Relaxed structures from a DFT study of these cases:
- interstitial H in Ag (Fm-3m)
- a neutral Ag vacancy in Ag (Fm-3m)
- H trapped at a vacancy in Ag (Fm-3m)
- H migration by the interstitial mechanism in Ag (Fm-3m)

They can include metastable forms, forms that only their symmetry keeps from distorting, and reference structures, such as a clean host or a free molecule. Many lattices were held, and may come from another functional. Learned potentials proposed many of the starting structures, and made any amorphous part.

A supercell (108 Ag and 1 H atoms), relaxed in r2SCAN:
109
Lattice="0 -12.3139 0 -12.3139 0 0 0 0 -12.3139" pbc="T T T"
H -10.263 -10.264 -10.266
Ag -8.165 -10.262 -10.261
Ag -4.105 -10.262 -10.262
Ag -0.043 -10.263 -10.261
Ag -10.262 -8.168 -10.261
Ag -6.155 -8.204 -10.262
Ag -2.054 -8.204 -10.261
Ag -8.203 -6.157 -10.262
Ag -4.104 -6.155 -10.262
Ag -0.006 -6.157 -10.262
Ag -10.262 -4.105 -10.262
Ag -6.155 -4.106 -10.262
Ag -2.054 -4.106 -10.262
Ag -8.203 -2.055 -10.261
Ag -4.104 -2.056 -10.262
Ag -0.006 -2.055 -10.262
Ag -10.261 -0.043 -10.262
Ag -6.155 -0.008 -10.262
Ag -2.054 -0.007 -10.262
Ag -10.262 -10.263 -8.168
Ag -6.155 -10.263 -8.202
Ag -2.054 -10.262 -8.203
Ag -8.198 -8.199 -8.198
Ag -4.104 -8.208 -8.207
Ag -0.011 -8.198 -8.197
Ag -10.262 -6.157 -8.203
Ag -6.152 -6.153 -8.209
Ag -2.057 -6.153 -8.209
Ag -8.207 -4.106 -8.207
Ag -4.105 -4.106 -8.206
Ag -0.002 -4.106 -8.207
Ag -10.261 -2.054 -8.204
Ag -6.152 -2.058 -8.209
Ag -2.057 -2.058 -8.209
Ag -8.197 -0.012 -8.197
Ag -4.104 -0.003 -8.207
Ag -0.012 -0.013 -8.198
Ag -8.204 -10.263 -6.156
Ag -4.104 -10.262 -6.154
Ag -0.006 -10.263 -6.156
Ag -10.262 -8.204 -6.156
Ag -6.152 -8.21 -6.152
Ag -2.057 -8.21 -6.152
Ag -8.209 -6.154 -6.152
Ag -4.105 -6.156 -6.155
Ag -0.001 -6.152 -6.152
Ag -10.262 -4.106 -6.155
Ag -6.155 -4.106 -6.155
Ag -2.054 -4.105 -6.155
Ag -8.209 -2.058 -6.152
Ag -4.104 -2.055 -6.155
Ag 0 -2.058 -6.152
Ag -10.262 -0.007 -6.156
Ag -6.152 -0.002 -6.152
Ag -2.057 -0.001 -6.152
Ag -10.262 -10.262 -4.105
Ag -6.155 -10.262 -4.105
Ag -2.054 -10.262 -4.105
Ag -8.207 -8.208 -4.105
Ag -4.105 -8.207 -4.105
Ag -0.002 -8.208 -4.105
Ag -10.262 -6.156 -4.105
Ag -6.156 -6.156 -4.105
Ag -2.054 -6.156 -4.104
Ag -8.207 -4.106 -4.105
Ag -4.105 -4.106 -4.105
Ag -0.003 -4.106 -4.104
Ag -10.262 -2.055 -4.105
Ag -6.155 -2.055 -4.104
Ag -2.054 -2.055 -4.105
Ag -8.207 -0.003 -4.105
Ag -4.104 -0.004 -4.104
Ag -0.002 -0.003 -4.105
Ag -8.203 -10.263 -2.054
Ag -4.105 -10.262 -2.054
Ag -0.006 -10.262 -2.054
Ag -10.262 -8.204 -2.054
Ag -6.152 -8.21 -2.057
Ag -2.057 -8.21 -2.057
Ag -8.209 -6.153 -2.057
Ag -4.105 -6.156 -2.054
Ag -0.001 -6.153 -2.057
Ag -10.262 -4.106 -2.054
Ag -6.155 -4.105 -2.054
Ag -2.054 -4.106 -2.054
Ag -8.209 -2.058 -2.057
Ag -4.105 -2.055 -2.054
Ag 0 -2.058 -2.057
Ag -10.261 -0.007 -2.054
Ag -6.152 -0.001 -2.057
Ag -2.057 -0.001 -2.057
Ag -10.26 -10.263 -0.044
Ag -6.156 -10.263 -0.006
Ag -2.054 -10.262 -0.006
Ag -8.197 -8.198 -0.012
Ag -4.104 -8.208 -0.002
Ag -0.011 -8.199 -0.011
Ag -10.262 -6.157 -0.006
Ag -6.152 -6.153 -0.001
Ag -2.057 -6.153 0
Ag -8.207 -4.106 -0.002
Ag -4.104 -4.105 -0.003
Ag -0.002 -4.106 -0.002
Ag -10.261 -2.055 -0.006
Ag -6.152 -2.058 -0.001
Ag -2.057 -2.058 -0.001
Ag -8.197 -0.013 -0.011
Ag -4.105 -0.003 -0.002
Ag -0.011 -0.012 -0.012

A supercell (108 Ag and 1 H atoms), relaxed in r2SCAN:
109
Lattice="0 -12.3139 0 -12.3139 0 0 0 0 -12.3139" pbc="T T T"
Ag -8.153 -10.317 -10.317
Ag -4.102 -10.265 -10.265
Ag -0.016 -10.267 -10.267
Ag -10.317 -8.154 -10.318
Ag -6.14 -8.204 -10.267
Ag -2.054 -8.206 -10.265
Ag -4.1 -6.15 -10.264
Ag -8.203 -6.14 -10.268
Ag -0.012 -6.145 -10.262
Ag -10.265 -4.103 -10.265
Ag -6.15 -4.1 -10.264
Ag -2.054 -4.103 -10.263
Ag -8.205 -2.054 -10.265
Ag -4.102 -2.055 -10.263
Ag -0.006 -2.057 -10.264
Ag -10.267 -0.017 -10.268
Ag -6.143 -0.013 -10.262
Ag -2.057 -0.007 -10.264
H -9.234 -9.236 -9.235
Ag -10.317 -10.317 -8.153
Ag -6.139 -10.268 -8.203
Ag -2.054 -10.265 -8.206
Ag -8.154 -8.153 -8.154
Ag -4.103 -8.206 -8.206
Ag -0.016 -8.204 -8.204
Ag -2.057 -6.151 -8.207
Ag -10.268 -6.14 -8.204
Ag -6.144 -6.145 -8.209
Ag -8.205 -4.103 -8.206
Ag -4.102 -4.103 -8.208
Ag -0.007 -4.1 -8.207
Ag -10.265 -2.054 -8.206
Ag -6.15 -2.057 -8.207
Ag -2.054 -2.054 -8.208
Ag -8.203 -0.017 -8.204
Ag -4.099 -0.007 -8.207
Ag -0.012 -0.013 -8.209
Ag -4.099 -10.264 -6.15
Ag -2.057 -8.207 -6.151
Ag -4.101 -6.153 -6.153
Ag -0.002 -6.155 -6.155
Ag -10.264 -4.1 -6.15
Ag -6.153 -4.101 -6.153
Ag -2.054 -4.103 -6.154
Ag -8.207 -2.057 -6.15
Ag -4.102 -2.054 -6.154
Ag -0.004 -2.056 -6.153
Ag -6.154 -0.002 -6.155
Ag -2.055 -0.004 -6.153
Ag -8.204 -10.268 -6.14
Ag -0.012 -10.262 -6.145
Ag -10.267 -8.204 -6.14
Ag -6.145 -8.209 -6.145
Ag -8.208 -6.144 -6.145
Ag -10.262 -0.013 -6.145
Ag -10.265 -10.265 -4.103
Ag -6.15 -10.264 -4.1
Ag -2.054 -10.263 -4.103
Ag -8.206 -8.206 -4.103
Ag -4.103 -8.208 -4.103
Ag -0.006 -8.207 -4.1
Ag -10.264 -6.15 -4.1
Ag -6.153 -6.153 -4.101
Ag -2.054 -6.154 -4.103
Ag -8.208 -4.103 -4.103
Ag -4.103 -4.104 -4.104
Ag -0.003 -4.103 -4.103
Ag -10.263 -2.054 -4.103
Ag -6.153 -2.054 -4.103
Ag -2.053 -2.053 -4.104
Ag -8.207 -0.007 -4.1
Ag -4.102 -0.003 -4.103
Ag -0.003 -0.004 -4.101
Ag -8.206 -10.265 -2.054
Ag -4.102 -10.263 -2.054
Ag -0.006 -10.264 -2.057
Ag -10.265 -8.206 -2.054
Ag -6.15 -8.207 -2.057
Ag -2.054 -8.208 -2.054
Ag -8.207 -6.151 -2.057
Ag -4.102 -6.154 -2.054
Ag -0.004 -6.154 -2.056
Ag -10.263 -4.103 -2.054
Ag -6.153 -4.103 -2.054
Ag -2.053 -4.104 -2.053
Ag -8.207 -2.054 -2.054
Ag -4.103 -2.053 -2.053
Ag -0.003 -2.054 -2.054
Ag -10.263 -0.007 -2.057
Ag -6.153 -0.004 -2.056
Ag -2.054 -0.003 -2.054
Ag -10.267 -10.267 -0.017
Ag -6.145 -10.262 -0.012
Ag -2.057 -10.264 -0.007
Ag -8.204 -8.204 -0.017
Ag -4.1 -8.207 -0.007
Ag -0.012 -8.209 -0.012
Ag -6.154 -6.155 -0.002
Ag -2.055 -6.154 -0.004
Ag -10.262 -6.145 -0.012
Ag -8.207 -4.1 -0.007
Ag -4.102 -4.103 -0.004
Ag -0.003 -4.102 -0.004
Ag -10.263 -2.057 -0.007
Ag -6.153 -2.056 -0.004
Ag -2.054 -2.054 -0.004
Ag -8.208 -0.012 -0.012
Ag -4.101 -0.004 -0.004
Ag -0.002 -0.002 -0.002

A supercell (107 Ag and 1 H atoms), relaxed in r2SCAN:
108
Lattice="0 -12.3139 0 -12.3139 0 0 0 0 -12.3139" pbc="T T T"
Ag -8.206 -8.207 -12.312
Ag -4.11 -8.206 -12.312
Ag -6.157 -6.158 -12.313
Ag -8.206 -4.11 -12.312
Ag -4.109 -4.11 -12.312
Ag -8.22 -10.266 -10.266
Ag -4.094 -10.267 -10.267
Ag 0 -10.265 -10.3
Ag -10.265 -8.221 -10.266
Ag -6.157 -8.213 -10.26
Ag -2.049 -8.22 -10.267
Ag -8.211 -6.158 -10.26
Ag -4.103 -6.158 -10.26
Ag 0 -6.158 -10.265
Ag -10.265 -4.095 -10.267
Ag -6.157 -4.104 -10.26
Ag -2.049 -4.096 -10.267
Ag -8.219 -2.05 -10.266
Ag 0 -2.052 -10.299
Ag -4.094 -2.05 -10.268
Ag -10.261 -0.001 -10.294
Ag -6.157 -0.001 -10.265
Ag -2.049 -0.002 -10.304
H 0.001 -0.001 -10.299
Ag -10.254 -10.254 -8.205
Ag -6.157 -10.263 -8.21
Ag -2.061 -10.255 -8.207
Ag -8.207 -8.208 -8.211
Ag -4.107 -8.209 -8.212
Ag 0 -8.217 -8.213
Ag -10.262 -6.158 -8.21
Ag -6.157 -6.158 -8.207
Ag -2.052 -6.158 -8.21
Ag -8.207 -4.108 -8.211
Ag -4.107 -4.108 -8.212
Ag 0 -4.099 -8.213
Ag -10.253 -2.062 -8.205
Ag -6.157 -2.054 -8.21
Ag -2.061 -2.062 -8.207
Ag -8.214 -0.001 -8.211
Ag -4.097 -0.001 -8.214
Ag -0.001 -0.002 -8.183
Ag -8.207 -10.264 -6.152
Ag -4.107 -10.264 -6.153
Ag -0.001 -10.265 -6.161
Ag -10.264 -8.208 -6.152
Ag -6.157 -8.211 -6.155
Ag -2.051 -8.209 -6.153
Ag -8.21 -6.158 -6.155
Ag -4.103 -6.158 -6.155
Ag 0 -6.158 -6.162
Ag -10.263 -4.108 -6.152
Ag -6.157 -4.104 -6.155
Ag -2.051 -4.108 -6.153
Ag -8.207 -2.052 -6.152
Ag -4.107 -2.052 -6.153
Ag -0.001 -2.051 -6.161
Ag -10.264 -0.001 -6.161
Ag -6.156 -0.001 -6.161
Ag -2.051 -0.001 -6.161
Ag -10.267 -10.268 -4.096
Ag -6.157 -10.263 -4.102
Ag -2.048 -10.268 -4.096
Ag -8.21 -8.211 -4.103
Ag -4.104 -8.211 -4.104
Ag 0 -8.211 -4.108
Ag -10.262 -6.158 -4.101
Ag -6.157 -6.158 -4.102
Ag -2.053 -6.158 -4.102
Ag -8.21 -4.105 -4.103
Ag -4.104 -4.105 -4.103
Ag 0 -4.106 -4.107
Ag -6.157 -2.053 -4.101
Ag -10.267 -2.049 -4.096
Ag -2.048 -2.049 -4.096
Ag -8.21 -0.001 -4.107
Ag -4.104 -0.001 -4.107
Ag -0.001 -0.001 -4.089
Ag -8.216 -10.269 -2.053
Ag -4.099 -10.269 -2.053
Ag -10.268 -8.217 -2.053
Ag -6.158 -8.212 -2.053
Ag -2.047 -8.216 -2.053
Ag -8.211 -6.158 -2.053
Ag -4.104 -6.158 -2.053
Ag 0 -6.158 -2.055
Ag -10.268 -4.099 -2.053
Ag -6.157 -4.104 -2.053
Ag -2.046 -4.101 -2.053
Ag -8.216 -2.047 -2.053
Ag -4.099 -2.047 -2.053
Ag -6.158 -0.001 -2.054
Ag -0.001 -10.287 -2.027
Ag -0.001 -2.028 -2.026
Ag -10.288 -0.001 -2.026
Ag -2.027 0 -2.025
Ag -10.27 -10.272 -0.015
Ag -6.158 -10.262 -0.004
Ag -2.044 -10.27 -0.017
Ag 0.001 -8.217 -0.005
Ag -10.262 -6.159 -0.004
Ag -2.053 -6.159 -0.004
Ag 0.001 -4.1 -0.006
Ag -6.158 -2.054 -0.004
Ag -10.271 -2.043 -0.015
Ag -2.044 -2.046 -0.017
Ag -8.217 -0.001 -0.005
Ag -4.099 -0.001 -0.006

A supercell (107 Ag and 1 H atoms), relaxed in r2SCAN:
108
Lattice="0 -12.3139 0 -12.3139 0 0 0 0 -12.3139" pbc="T T T"
Ag -8.217 -8.218 -12.311
H -11.452 -11.447 -11.437
Ag -8.2 -10.26 -10.26
Ag -4.098 -10.264 -10.264
Ag -0.032 -10.272 -10.272
Ag -10.259 -8.2 -10.259
Ag -6.152 -8.206 -10.261
Ag -2.05 -8.218 -10.267
Ag -8.204 -6.152 -10.26
Ag -4.101 -6.157 -10.262
Ag -0.003 -6.158 -10.262
Ag -10.263 -4.099 -10.264
Ag -6.156 -4.101 -10.262
Ag -2.054 -4.1 -10.266
Ag -4.099 -2.054 -10.266
Ag -0.007 -2.05 -10.277
Ag -8.217 -2.05 -10.267
Ag -10.275 -0.03 -10.275
Ag -6.157 -0.004 -10.263
Ag -2.048 -0.009 -10.278
Ag -8.218 -12.312 -8.219
Ag -10.259 -10.259 -8.201
Ag -6.152 -10.261 -8.205
Ag -2.05 -10.267 -8.217
Ag -12.311 -8.219 -8.218
Ag -8.209 -8.21 -8.209
Ag -4.103 -8.21 -8.21
Ag -10.26 -6.153 -8.205
Ag -6.154 -6.155 -8.208
Ag -2.052 -6.157 -8.21
Ag -8.209 -4.104 -8.21
Ag -4.105 -4.105 -8.209
Ag 0.001 -4.109 -8.205
Ag -6.155 -2.052 -8.21
Ag -2.05 -2.051 -8.218
Ag -10.266 -2.05 -8.217
Ag -4.108 -0.001 -8.205
Ag -0.005 -0.006 -8.199
Ag -8.204 -10.261 -6.153
Ag -4.101 -10.262 -6.156
Ag -0.003 -10.262 -6.159
Ag -10.26 -8.205 -6.153
Ag -6.155 -8.208 -6.155
Ag -2.052 -8.21 -6.156
Ag -8.207 -6.155 -6.155
Ag -4.102 -6.156 -6.156
Ag 0.001 -6.162 -6.162
Ag -10.261 -4.101 -6.157
Ag -6.156 -4.102 -6.156
Ag -2.054 -4.104 -6.156
Ag -8.209 -2.052 -6.156
Ag -4.103 -2.054 -6.156
Ag -0.003 -2.057 -6.155
Ag -10.262 -0.004 -6.159
Ag -6.161 0 -6.162
Ag -2.056 -0.004 -6.155
Ag -10.263 -10.264 -4.1
Ag -6.157 -10.262 -4.1
Ag -2.052 -10.266 -4.1
Ag -8.209 -8.21 -4.103
Ag -4.105 -8.209 -4.105
Ag 0 -8.204 -4.109
Ag -10.261 -6.157 -4.101
Ag -6.156 -6.157 -4.102
Ag -2.054 -6.156 -4.104
Ag -8.208 -4.105 -4.105
Ag -4.103 -4.103 -4.103
Ag 0 -4.109 -4.109
Ag -10.265 -2.054 -4.101
Ag -6.155 -2.054 -4.104
Ag -2.048 -2.049 -4.095
Ag -8.204 0 -4.108
Ag -4.106 -0.001 -4.107
Ag -0.003 -0.004 -4.097
Ag -4.099 -10.267 -2.054
Ag -0.006 -10.277 -2.051
Ag -6.156 -8.211 -2.052
Ag -2.05 -8.218 -2.05
Ag -8.209 -6.156 -2.052
Ag -4.104 -6.156 -2.054
Ag -0.003 -6.155 -2.056
Ag -10.265 -4.1 -2.053
Ag -6.155 -4.104 -2.054
Ag -6.154 -0.004 -2.055
Ag -8.218 -10.268 -2.049
Ag -10.267 -8.217 -2.049
Ag -2.048 -4.096 -2.049
Ag -12.311 -2.033 -2.033
Ag -8.218 -2.05 -2.05
Ag -4.094 -2.048 -2.048
Ag -10.28 -0.008 -2.048
Ag -2.026 0.001 -2.029
Ag -10.275 -10.273 -0.029
Ag -6.157 -10.263 -0.004
Ag -2.046 -10.278 -0.007
Ag -4.108 -8.205 0
Ag -0.005 -8.199 -0.006
Ag -10.262 -6.158 -0.003
Ag -6.161 -6.162 0.001
Ag -2.056 -6.155 -0.004
Ag -8.204 -4.108 0
Ag -4.107 -4.108 -0.001
Ag -0.003 -4.096 -0.002
Ag -10.28 -2.05 -0.008
Ag -6.154 -2.055 -0.004
Ag -2.028 -2.031 0
Ag -8.2 -0.006 -0.006
Ag -4.093 -0.002 -0.002
